Relaxed structures from a DFT study of these cases:
- isopropoxodimethylaluminium adsorbed on methylated amorphous SiO2 (a model of SiOCH), with 2.8 Si-CH3 and 1.4 OH per nm²
- the reaction O-H* + AlMe2(OiPr) → O-AlMe2* + iPrOH (AlMe2(OiPr) = isopropoxodimethylaluminium) on methylated amorphous SiO2 (a model of SiOCH), with 2.8 Si-CH3 and 1.4 OH per nm²
- the reaction O-H* + AlMe2(OiPr) → O-AlMe(OiPr)* + CH4 (AlMe2(OiPr) = isopropoxodimethylaluminium) on methylated amorphous SiO2 (a model of SiOCH), with 2.8 Si-CH3 and 1.4 OH per nm²

They can include metastable forms and reference structures, such as a clean host or a free molecule. Learned potentials proposed many of the starting structures, and made any amorphous part.

A slab (AlC8H29O57Si29), relaxed in r2SCAN+rVV10 with the first 34 atoms held:
124
Lattice="12.0481 0 0 -0.1842 12.0409 0 0 0 32.5" pbc="T T F"
H 6.495 8.504 6
H 1.397 2.37 6.221
H 5.891 4.253 6.189
H 11.44 11.547 6.236
O 0.269 11.591 6.618
O 0.771 2.226 6.933
O 8.161 3.645 7.092
H 10.633 4.226 7.212
Si 6.606 3.958 7.436
Si 6.571 8.685 7.449
Si 0.771 0.764 7.654
O 7.192 10.182 7.744
H 2.94 4.14 7.884
Si 9.444 3.98 8.027
O 5.941 2.668 8.148
O 7.549 7.546 8.092
O 5.076 8.57 8.086
O 2.237 0.405 8.21
O 6.488 5.182 8.481
O 9.145 0.083 8.704
O 11.695 0.874 8.784
O 9.067 5.368 8.81
O 3.884 10.753 8.875
O 9.703 2.679 8.951
Si 7.654 6.183 8.968
Si 7.948 10.878 9.001
Si 3.326 0.06 9.347
Si 10.2 1.178 9.301
Si 4.285 9.267 9.312
O 8.806 9.659 9.647
O 2.968 8.441 9.835
O 6.863 11.426 10.101
O 5.329 9.28 10.562
O 2.308 11.819 10.685
Si 3.017 4.3 9.329
O 3.021 5.895 9.464
O 4.472 1.163 9.661
Si 5.365 2.513 9.668
O 4.383 3.744 9.99
O 1.801 3.605 10.146
O 7.307 6.461 10.517
Si 2.852 7.023 10.577
O 6.533 2.623 10.807
O 10.32 1.088 10.904
Si 9.202 9.484 11.215
O 1.406 6.79 11.278
O 11.72 3.266 11.525
O 10.674 10.038 11.496
O 4.135 7.032 11.584
Si 1.291 3.318 11.658
O 9.021 7.969 11.717
Si 7.09 11.466 11.714
Si 10.46 2.34 11.921
O 9.031 3.159 11.863
Si 4.969 8.401 11.919
Si 7.573 2.412 12.036
Si 7.678 7.091 11.951
Si 2.002 0.293 12.132
O 7.928 0.846 12.069
O 8.17 10.348 12.097
O 1.957 1.929 12.204
O 0.315 11.828 12.344
O 6.409 7.962 12.516
O 1.674 4.575 12.641
Si 1.151 6.126 12.742
O 5.857 11.26 12.737
Si 11.418 10.618 12.808
O 3.975 9.247 12.869
O 8.014 5.965 13.035
O 11.688 6.135 13.341
O 0.239 9.358 13.326
O 2.739 11.619 13.26
O 10.756 1.841 13.412
O 7.063 2.764 13.534
O 1.922 7.178 13.73
H 9.195 3.871 13.759
O 10.389 11.269 13.895
Si 3.351 10.279 13.957
Si 1.125 8.476 14.358
Si 5.964 11.239 14.401
Si 10.332 0.732 14.52
O 9.152 4.267 14.639
Si 8.495 5.767 14.58
H 7.093 9.118 14.676
H 8.281 10.412 14.745
O 6.227 0.722 14.915
O 8.778 1.045 14.851
Si 7.368 1.873 14.907
H 3.802 2.169 14.926
H 2.143 2.781 14.882
Si 11.305 6.463 14.928
O 2.26 9.498 14.88
O 4.529 10.715 14.948
O 9.715 6.785 14.976
C 7.275 10.129 15.044
H 6.213 5.473 15.4
O 0.073 7.818 15.401
C 2.971 2.518 15.543
H 11.436 4.127 15.574
C 7.079 6.059 15.711
H 6.801 7.114 15.672
O 11.243 0.913 15.811
H 2.244 0.553 15.973
H 0.886 4.987 16.012
C 11.844 5.052 15.989
H 3.283 3.42 16.079
H 7.22 10.114 16.135
C 2.554 1.447 16.535
C 7.158 2.783 16.485
H 6.194 3.293 16.513
H 7.948 3.499 16.683
H 7.311 5.818 16.749
H 4.538 0.696 16.908
H 11.493 5.168 17.017
Al 11.837 1.785 17.146
O 1.457 1.915 17.313
H 7.152 2.037 17.284
C 3.683 1.068 17.473
H 3.991 1.943 18.051
H 9.933 3.187 18.053
H 3.36 0.293 18.17
C 10.634 2.471 18.489
H 10.031 1.672 18.928
H 11.168 2.971 19.298

A slab (AlC8H29O57Si29), relaxed in r2SCAN+rVV10 with the first 34 atoms held:
124
Lattice="12.0481 0 0 -0.1842 12.0409 0 0 0 32.5" pbc="T T F"
H 6.495 8.504 6
H 1.397 2.37 6.221
H 5.891 4.253 6.189
H 11.44 11.547 6.236
O 0.269 11.59 6.618
O 0.771 2.226 6.933
O 8.161 3.645 7.092
H 10.634 4.226 7.212
Si 6.606 3.958 7.436
Si 6.571 8.685 7.449
Si 0.771 0.764 7.654
O 7.192 10.182 7.744
H 2.94 4.14 7.884
Si 9.444 3.98 8.027
O 5.941 2.668 8.148
O 7.549 7.546 8.092
O 5.076 8.57 8.086
O 2.237 0.405 8.21
O 6.488 5.182 8.481
O 9.145 0.083 8.704
O 11.695 0.874 8.784
O 9.067 5.368 8.81
O 3.884 10.753 8.875
O 9.703 2.679 8.951
Si 7.654 6.183 8.968
Si 7.948 10.878 9.001
Si 3.326 0.06 9.347
Si 10.2 1.178 9.301
Si 4.285 9.267 9.312
O 8.806 9.659 9.647
O 2.968 8.441 9.835
O 6.863 11.426 10.101
O 5.329 9.28 10.562
O 2.308 11.819 10.685
Si 3.017 4.299 9.329
O 3.016 5.893 9.464
O 4.472 1.163 9.662
Si 5.365 2.514 9.669
O 4.383 3.745 9.99
O 1.802 3.6 10.146
O 7.308 6.461 10.517
Si 2.851 7.022 10.576
O 6.533 2.624 10.809
O 10.322 1.088 10.904
Si 9.202 9.483 11.214
O 1.406 6.79 11.279
O 11.721 3.265 11.527
O 10.675 10.035 11.497
O 4.135 7.03 11.581
Si 1.292 3.316 11.659
O 9.019 7.968 11.718
Si 7.09 11.466 11.714
Si 10.461 2.339 11.921
O 9.032 3.158 11.864
Si 4.968 8.4 11.918
Si 7.574 2.411 12.036
Si 7.676 7.091 11.952
Si 2.003 0.292 12.133
O 7.928 0.845 12.069
O 8.171 10.348 12.097
O 1.956 1.927 12.208
O 0.317 11.825 12.345
O 6.408 7.961 12.517
O 1.678 4.574 12.639
Si 1.155 6.125 12.743
O 5.857 11.258 12.737
Si 11.419 10.614 12.809
O 3.974 9.245 12.868
O 8.008 5.965 13.038
O 11.692 6.131 13.343
O 0.24 9.354 13.327
O 2.741 11.617 13.259
O 10.757 1.838 13.412
O 7.065 2.761 13.536
O 1.925 7.176 13.731
H 9.193 3.873 13.756
O 10.392 11.266 13.897
Si 3.351 10.277 13.957
Si 1.127 8.473 14.359
Si 5.966 11.236 14.401
Si 10.336 0.729 14.521
O 9.155 4.269 14.637
Si 8.496 5.768 14.58
H 7.081 9.111 14.692
H 8.28 10.397 14.724
O 6.23 0.719 14.915
O 8.781 1.041 14.852
Si 7.372 1.869 14.908
H 3.913 2.286 14.944
H 2.271 2.941 14.877
Si 11.305 6.461 14.928
O 2.26 9.497 14.881
O 4.531 10.711 14.947
O 9.717 6.789 14.97
C 7.277 10.126 15.042
H 6.227 5.458 15.439
O 0.076 7.814 15.402
C 3.07 2.625 15.551
H 11.452 4.123 15.551
C 7.092 6.057 15.726
H 6.801 7.109 15.679
O 11.247 0.914 15.811
H 2.28 0.66 15.856
C 11.83 5.048 15.994
H 3.384 3.49 16.143
H 0.871 4.996 16.06
H 7.238 10.127 16.134
C 2.594 1.516 16.473
C 7.164 2.779 16.486
H 6.205 3.297 16.513
H 7.96 3.489 16.685
H 7.344 5.831 16.763
H 4.552 0.706 16.87
H 11.435 5.143 17.007
Al 11.869 1.809 17.118
O 1.487 1.976 17.239
H 7.152 2.033 17.285
C 3.683 1.061 17.426
H 3.322 0.254 18.064
H 3.983 1.896 18.064
H 9.859 3.027 18.081
C 10.704 2.479 18.502
H 10.282 1.661 19.093
H 11.233 3.142 19.188

A slab (AlC9H33O57Si29), relaxed in r2SCAN+rVV10 with the first 34 atoms held:
129
Lattice="12.0481 0 0 -0.1842 12.0409 0 0 0 32.5" pbc="T T F"
H 6.495 8.504 6
H 1.397 2.37 6.221
H 5.891 4.253 6.189
H 11.44 11.547 6.236
O 0.269 11.591 6.618
O 0.771 2.226 6.933
O 8.161 3.645 7.092
H 10.633 4.226 7.212
Si 6.606 3.958 7.436
Si 6.571 8.685 7.449
Si 0.771 0.764 7.654
O 7.192 10.182 7.744
H 2.94 4.14 7.884
Si 9.444 3.98 8.027
O 5.941 2.668 8.148
O 7.549 7.546 8.092
O 5.076 8.57 8.086
O 2.237 0.405 8.21
O 6.488 5.182 8.481
O 9.145 0.083 8.704
O 11.695 0.874 8.784
O 9.067 5.368 8.81
O 3.884 10.753 8.875
O 9.703 2.679 8.951
Si 7.654 6.183 8.968
Si 7.948 10.878 9.001
Si 3.326 0.06 9.347
Si 10.2 1.178 9.301
Si 4.285 9.267 9.312
O 8.806 9.659 9.647
O 2.968 8.441 9.835
O 6.863 11.426 10.101
O 5.329 9.28 10.562
O 2.308 11.819 10.685
Si 3.004 4.293 9.337
O 2.986 5.889 9.482
O 4.474 1.165 9.664
Si 5.368 2.518 9.671
O 4.377 3.744 9.989
O 1.793 3.602 10.172
O 7.305 6.471 10.514
Si 2.856 7.027 10.589
O 6.542 2.646 10.806
O 10.324 1.075 10.906
Si 9.214 9.48 11.206
O 1.427 6.818 11.335
O 10.706 10.007 11.439
O 11.726 3.23 11.586
O 4.15 7.028 11.578
Si 1.294 3.306 11.688
O 9.027 7.968 11.722
Si 7.098 11.464 11.714
O 9.057 3.136 11.904
Si 7.678 7.096 11.948
Si 4.98 8.4 11.915
Si 10.472 2.289 11.971
Si 7.578 2.42 12.041
Si 2.016 0.294 12.135
O 7.916 0.853 12.053
O 8.197 10.36 12.089
O 1.983 1.928 12.228
O 0.328 11.827 12.342
O 6.42 7.975 12.518
O 1.661 4.576 12.669
O 5.875 11.246 12.747
Si 1.158 6.125 12.779
Si 11.439 10.593 12.752
O 3.978 9.236 12.861
O 7.989 5.958 13.026
O 0.3 9.338 13.237
O 2.766 11.613 13.244
O 11.69 6.183 13.371
O 10.772 1.753 13.452
O 7.063 2.777 13.537
H 9.226 3.895 13.756
O 1.908 7.148 13.817
O 10.371 11.174 13.829
Si 3.384 10.283 13.946
Si 1.158 8.515 14.319
Si 5.976 11.255 14.414
Si 10.292 0.614 14.519
O 9.21 4.319 14.626
Si 8.487 5.783 14.567
H 8.284 10.373 14.719
O 8.736 0.978 14.768
H 7.047 9.126 14.77
O 6.189 0.745 14.913
Si 7.367 1.858 14.895
Si 11.256 6.516 14.931
O 9.68 6.858 14.923
O 2.295 9.497 14.866
O 4.549 10.7 14.951
C 7.282 10.149 15.071
O 0.013 7.965 15.393
H 6.23 5.457 15.451
H 2.17 0.114 15.552
C 7.1 6.051 15.734
H 6.814 7.105 15.714
H 11.502 4.244 15.794
O 11.09 0.664 15.899
C 11.827 5.236 16.109
H 0.869 5.25 16.182
H 7.27 10.193 16.163
H 11.381 11.878 16.199
C 7.271 2.755 16.488
C 2.043 0.356 16.605
H 6.358 3.346 16.562
H 1.348 1.193 16.676
H 8.131 3.393 16.669
H 9.297 9.034 16.677
O 0.224 10.59 16.72
H 7.374 5.806 16.76
H 3.013 0.669 16.998
H 11.429 5.428 17.108
Al 11.818 8.936 17.163
H 7.233 1.993 17.27
H 2.155 10.452 17.44
C 1.351 11.196 17.387
C 9.913 8.705 17.516
H 2.067 7.841 17.624
H 9.627 7.673 17.736
C 1.145 7.992 18.198
H 9.622 9.305 18.385
H 0.804 6.999 18.507
H 0.316 0.292 18.746
C 0.945 11.606 18.795
H 1.437 8.513 19.113
H 1.969 0.021 19.325
H 0.604 10.747 19.378

A slab (C4H20O56Si29), relaxed in r2SCAN+rVV10 with the first 34 atoms held:
109
Lattice="12.0481 0 0 -0.1842 12.0409 0 0 0 32.5" pbc="T T F"
H 6.495 8.504 6
H 1.397 2.37 6.221
H 5.891 4.253 6.189
H 11.44 11.547 6.236
O 0.269 11.59 6.618
O 0.771 2.226 6.933
O 8.161 3.645 7.092
H 10.634 4.226 7.212
Si 6.606 3.958 7.436
Si 6.571 8.685 7.449
Si 0.771 0.764 7.654
O 7.192 10.182 7.744
H 2.94 4.14 7.884
Si 9.444 3.98 8.027
O 5.941 2.668 8.148
O 7.549 7.546 8.092
O 5.076 8.57 8.086
O 2.237 0.405 8.21
O 6.488 5.182 8.481
O 9.145 0.083 8.704
O 11.695 0.874 8.784
O 9.067 5.368 8.81
O 3.884 10.753 8.875
O 9.703 2.679 8.951
Si 7.654 6.183 8.968
Si 7.948 10.878 9
Si 3.326 0.06 9.346
Si 10.2 1.178 9.301
Si 4.285 9.267 9.312
O 8.806 9.659 9.647
O 2.968 8.441 9.835
O 6.863 11.426 10.101
O 5.329 9.28 10.562
O 2.308 11.819 10.685
Si 2.882 4.283 9.323
O 4.427 1.189 9.634
Si 5.276 2.555 9.628
O 2.682 5.853 9.625
O 4.287 3.789 9.948
O 1.69 3.418 9.999
O 7.479 6.412 10.559
Si 3.141 7.004 10.638
O 6.398 2.624 10.773
O 10.169 1.04 10.921
O 4.683 6.912 11.13
Si 9.204 9.526 11.211
O 11.525 3.133 11.317
Si 1.077 3.247 11.49
O 10.637 10.179 11.527
O 8.813 3.183 11.711
O 9.189 8 11.689
Si 7.023 11.453 11.722
Si 5.225 8.282 11.834
Si 10.22 2.377 11.854
Si 7.394 2.431 12.012
Si 7.925 7.032 11.983
Si 1.931 0.285 12.109
O 7.77 0.863 12.139
O 2.406 6.833 12.05
O 8.108 10.324 12.086
O 1.835 1.94 12.161
O 1.188 4.64 12.299
O 6.634 7.896 12.53
O 0.227 11.917 12.451
O 5.755 11.189 12.694
O 4.11 8.967 12.784
Si 1.278 6.125 12.942
Si 11.107 10.908 12.885
O 0.266 7.44 12.992
O 8.437 5.999 13.1
O 2.681 11.455 13.116
O 6.768 2.835 13.442
O 10.426 2.151 13.452
Si 3.261 10.028 13.692
O 9.932 11.673 13.688
O 11.59 9.81 13.952
Si 0.516 8.563 14.17
O 2.028 9.143 14.243
H 9.531 3.544 14.404
Si 5.723 11.225 14.362
Si 9.924 1.008 14.512
O 1.35 5.767 14.536
Si 9.104 5.676 14.567
O 10.726 5.875 14.594
O 5.89 0.738 14.805
H 6.94 9.197 14.84
O 4.312 10.529 14.813
H 8.072 10.548 14.771
Si 6.928 1.999 14.857
O 8.898 4.095 14.884
O 8.415 1.304 14.958
C 7.083 10.245 15.109
Si 0.033 6.196 15.453
O 0.153 7.831 15.575
H 11.696 0.684 15.845
H 7.192 6.63 15.778
H 8.563 7.743 15.767
O 10.817 1.065 15.859
C 8.279 6.692 15.859
H 5.492 3.484 16.123
H 7.041 10.328 16.198
C 6.45 2.997 16.318
H 7.188 3.755 16.566
H 8.565 6.355 16.857
H 11.922 4.29 16.965
C 0.059 5.36 17.08
H 6.315 2.337 17.177
H 1.023 5.495 17.572
H 11.333 5.767 17.733

A slab (AlC9H33O57Si29), relaxed in r2SCAN+rVV10 with the first 34 atoms held:
129
Lattice="12.0481 0 0 -0.1842 12.0409 0 0 0 32.5" pbc="T T F"
H 6.495 8.504 6
H 1.397 2.37 6.221
H 5.891 4.253 6.189
H 11.44 11.547 6.236
O 0.269 11.59 6.618
O 0.771 2.226 6.933
O 8.161 3.645 7.092
H 10.634 4.226 7.212
Si 6.606 3.958 7.436
Si 6.571 8.685 7.449
Si 0.771 0.764 7.654
O 7.192 10.182 7.744
H 2.94 4.14 7.884
Si 9.444 3.98 8.027
O 5.941 2.668 8.148
O 7.549 7.546 8.092
O 5.076 8.57 8.086
O 2.237 0.405 8.21
O 6.488 5.182 8.481
O 9.145 0.083 8.704
O 11.695 0.874 8.784
O 9.067 5.368 8.81
O 3.884 10.753 8.875
O 9.703 2.679 8.951
Si 7.654 6.183 8.968
Si 7.948 10.878 9
Si 3.326 0.06 9.346
Si 10.2 1.178 9.301
Si 4.285 9.267 9.312
O 8.806 9.659 9.647
O 2.968 8.441 9.835
O 6.863 11.426 10.101
O 5.329 9.28 10.562
O 2.308 11.819 10.685
Si 2.945 4.307 9.321
O 2.877 5.908 9.428
O 4.437 1.184 9.639
Si 5.31 2.539 9.647
O 4.327 3.778 9.964
O 1.744 3.628 10.163
O 7.419 6.42 10.555
Si 3.113 6.992 10.566
O 6.415 2.618 10.818
O 10.191 1.037 10.912
O 4.583 6.924 11.244
Si 9.194 9.499 11.216
O 11.552 3.158 11.283
O 10.636 10.113 11.543
Si 1.083 3.25 11.591
O 8.86 3.162 11.728
O 9.131 7.97 11.698
Si 7.031 11.446 11.724
O 2.127 6.718 11.789
Si 5.165 8.323 11.85
Si 10.274 2.366 11.856
Si 7.445 2.424 12.044
Si 7.839 7.041 11.989
Si 1.919 0.247 12.117
O 8.112 10.317 12.088
O 7.78 0.847 12.151
O 1.824 1.895 12.155
O 0.237 11.826 12.437
O 6.569 7.938 12.54
O 1.153 4.481 12.658
O 5.763 11.166 12.696
O 4.025 9.005 12.769
Si 11.151 10.796 12.915
H 4.269 4.501 13.078
Si 1.462 6.008 13.062
O 8.226 5.998 13.142
O 2.663 11.442 13.153
O 10.587 2.045 13.397
O 6.89 2.83 13.513
H 3.854 6.894 13.526
O 0.391 7.139 13.463
H 5.683 5.25 13.802
Si 3.242 10.042 13.761
O 10.03 11.573 13.775
O 11.669 9.629 13.879
C 4.646 4.972 13.989
C 3.838 6.19 14.349
O 2.404 5.792 14.443
Si 0.582 8.471 14.406
O 2.081 9.107 14.397
Si 5.766 11.195 14.365
Si 10.071 0.977 14.506
H 1.056 2.503 14.665
Si 8.798 5.792 14.67
H 7.047 9.168 14.711
O 5.978 0.708 14.815
H 4.626 4.233 14.791
O 9.358 4.266 14.798
O 4.347 10.526 14.833
H 8.112 10.561 14.845
O 8.541 1.209 14.921
Si 7.075 1.915 14.883
H 10.313 4.201 14.946
H 2.768 2.473 15.035
O 10.01 6.822 15.027
C 7.12 10.188 15.091
C 1.793 2.782 15.424
H 5.139 7.502 15.386
C 4.239 6.926 15.602
O -0.007 5.276 15.67
O 10.964 1.105 15.843
H 11.89 1.353 15.753
H 6.577 5.532 15.784
Al 1.628 4.68 15.91
C 7.477 6.126 15.906
H 7.208 7.182 15.872
H 3.46 7.625 15.898
O 0.18 7.963 15.879
Si 11.262 6.632 16.079
H 7.012 10.164 16.178
H 1.625 2.178 16.326
C 6.791 2.828 16.445
H 4.449 6.256 16.432
H 5.826 3.335 16.483
H 7.585 3.546 16.634
H 7.875 5.93 16.904
H 6.803 2.089 17.249
C 2.371 5.218 17.638
H 3.382 4.851 17.841
H 2.37 6.296 17.822
C 10.693 6.614 17.831
H 10.128 5.705 18.051
H 10.064 7.476 18.056
H 1.73 4.767 18.406
H 11.553 6.639 18.503

A slab (AlC9H33O57Si29), relaxed in r2SCAN+rVV10 with the first 34 atoms held:
129
Lattice="12.0481 0 0 -0.1842 12.0409 0 0 0 32.5" pbc="T T F"
H 6.495 8.504 6
H 1.397 2.37 6.221
H 5.891 4.253 6.189
H 11.44 11.547 6.236
O 0.269 11.59 6.618
O 0.771 2.226 6.933
O 8.161 3.645 7.092
H 10.634 4.226 7.212
Si 6.606 3.958 7.436
Si 6.571 8.685 7.449
Si 0.771 0.764 7.654
O 7.192 10.182 7.744
H 2.94 4.14 7.884
Si 9.444 3.98 8.027
O 5.941 2.668 8.148
O 7.549 7.546 8.092
O 5.076 8.57 8.086
O 2.237 0.405 8.21
O 6.488 5.182 8.481
O 9.145 0.083 8.704
O 11.695 0.874 8.784
O 9.067 5.368 8.81
O 3.884 10.753 8.875
O 9.703 2.679 8.951
Si 7.654 6.183 8.968
Si 7.948 10.878 9
Si 3.326 0.06 9.346
Si 10.2 1.178 9.301
Si 4.285 9.267 9.312
O 8.806 9.659 9.647
O 2.968 8.441 9.835
O 6.863 11.426 10.101
O 5.329 9.28 10.562
O 2.308 11.819 10.685
Si 2.941 4.304 9.322
O 2.863 5.904 9.439
O 4.437 1.185 9.639
Si 5.309 2.54 9.647
O 4.326 3.779 9.962
O 1.744 3.613 10.159
O 7.419 6.419 10.555
Si 3.11 6.994 10.569
O 6.415 2.619 10.818
O 10.192 1.037 10.912
O 4.583 6.922 11.242
Si 9.193 9.499 11.216
O 11.553 3.158 11.292
O 10.635 10.113 11.541
Si 1.086 3.247 11.591
O 8.86 3.162 11.73
O 9.131 7.969 11.697
Si 7.029 11.445 11.724
O 2.128 6.734 11.799
Si 5.166 8.321 11.849
Si 10.274 2.364 11.858
Si 7.445 2.423 12.044
Si 7.84 7.04 11.99
Si 1.918 0.244 12.117
O 8.11 10.316 12.088
O 7.779 0.846 12.15
O 1.826 1.893 12.158
O 0.234 11.828 12.434
O 6.569 7.935 12.539
O 1.165 4.483 12.65
O 5.762 11.166 12.696
O 4.027 9.002 12.769
Si 11.151 10.795 12.914
H 4.266 4.509 13.074
Si 1.463 6.01 13.063
O 8.228 5.997 13.142
O 2.658 11.434 13.153
O 10.582 2.041 13.4
O 6.891 2.828 13.513
H 3.851 6.898 13.536
O 0.383 7.131 13.469
H 5.679 5.249 13.808
Si 3.24 10.036 13.761
O 10.03 11.568 13.777
O 11.675 9.628 13.874
C 4.641 4.972 13.989
O 2.399 5.793 14.448
C 3.835 6.189 14.355
Si 0.581 8.467 14.406
O 2.082 9.097 14.396
Si 5.762 11.195 14.364
Si 10.066 0.973 14.508
H 1.046 2.509 14.664
Si 8.798 5.792 14.672
H 7.023 9.162 14.743
O 5.971 0.709 14.813
H 4.617 4.227 14.786
O 9.361 4.266 14.797
O 4.344 10.524 14.832
H 8.109 10.543 14.814
O 8.535 1.203 14.92
Si 7.072 1.914 14.883
H 2.757 2.474 15.043
H 10.314 4.203 14.958
O 10.006 6.823 15.032
C 7.118 10.192 15.091
C 1.781 2.785 15.427
H 5.134 7.5 15.397
C 4.237 6.919 15.611
O -0.013 5.279 15.689
O 10.956 1.101 15.847
H 11.883 1.349 15.758
H 6.575 5.527 15.782
Al 1.622 4.682 15.918
C 7.474 6.122 15.906
H 7.203 7.178 15.873
H 3.456 7.615 15.913
O 0.177 7.967 15.881
Si 11.257 6.639 16.088
H 7.032 10.2 16.18
H 1.607 2.181 16.328
C 6.79 2.827 16.445
H 4.45 6.245 16.438
H 5.828 3.338 16.483
H 7.587 3.543 16.634
H 7.87 5.927 16.905
H 6.8 2.088 17.25
C 2.375 5.21 17.645
H 3.384 4.836 17.841
H 2.381 6.286 17.836
C 10.683 6.637 17.839
H 10.103 5.741 18.064
H 10.068 7.513 18.056
H 1.734 4.758 18.413
H 11.542 6.653 18.512
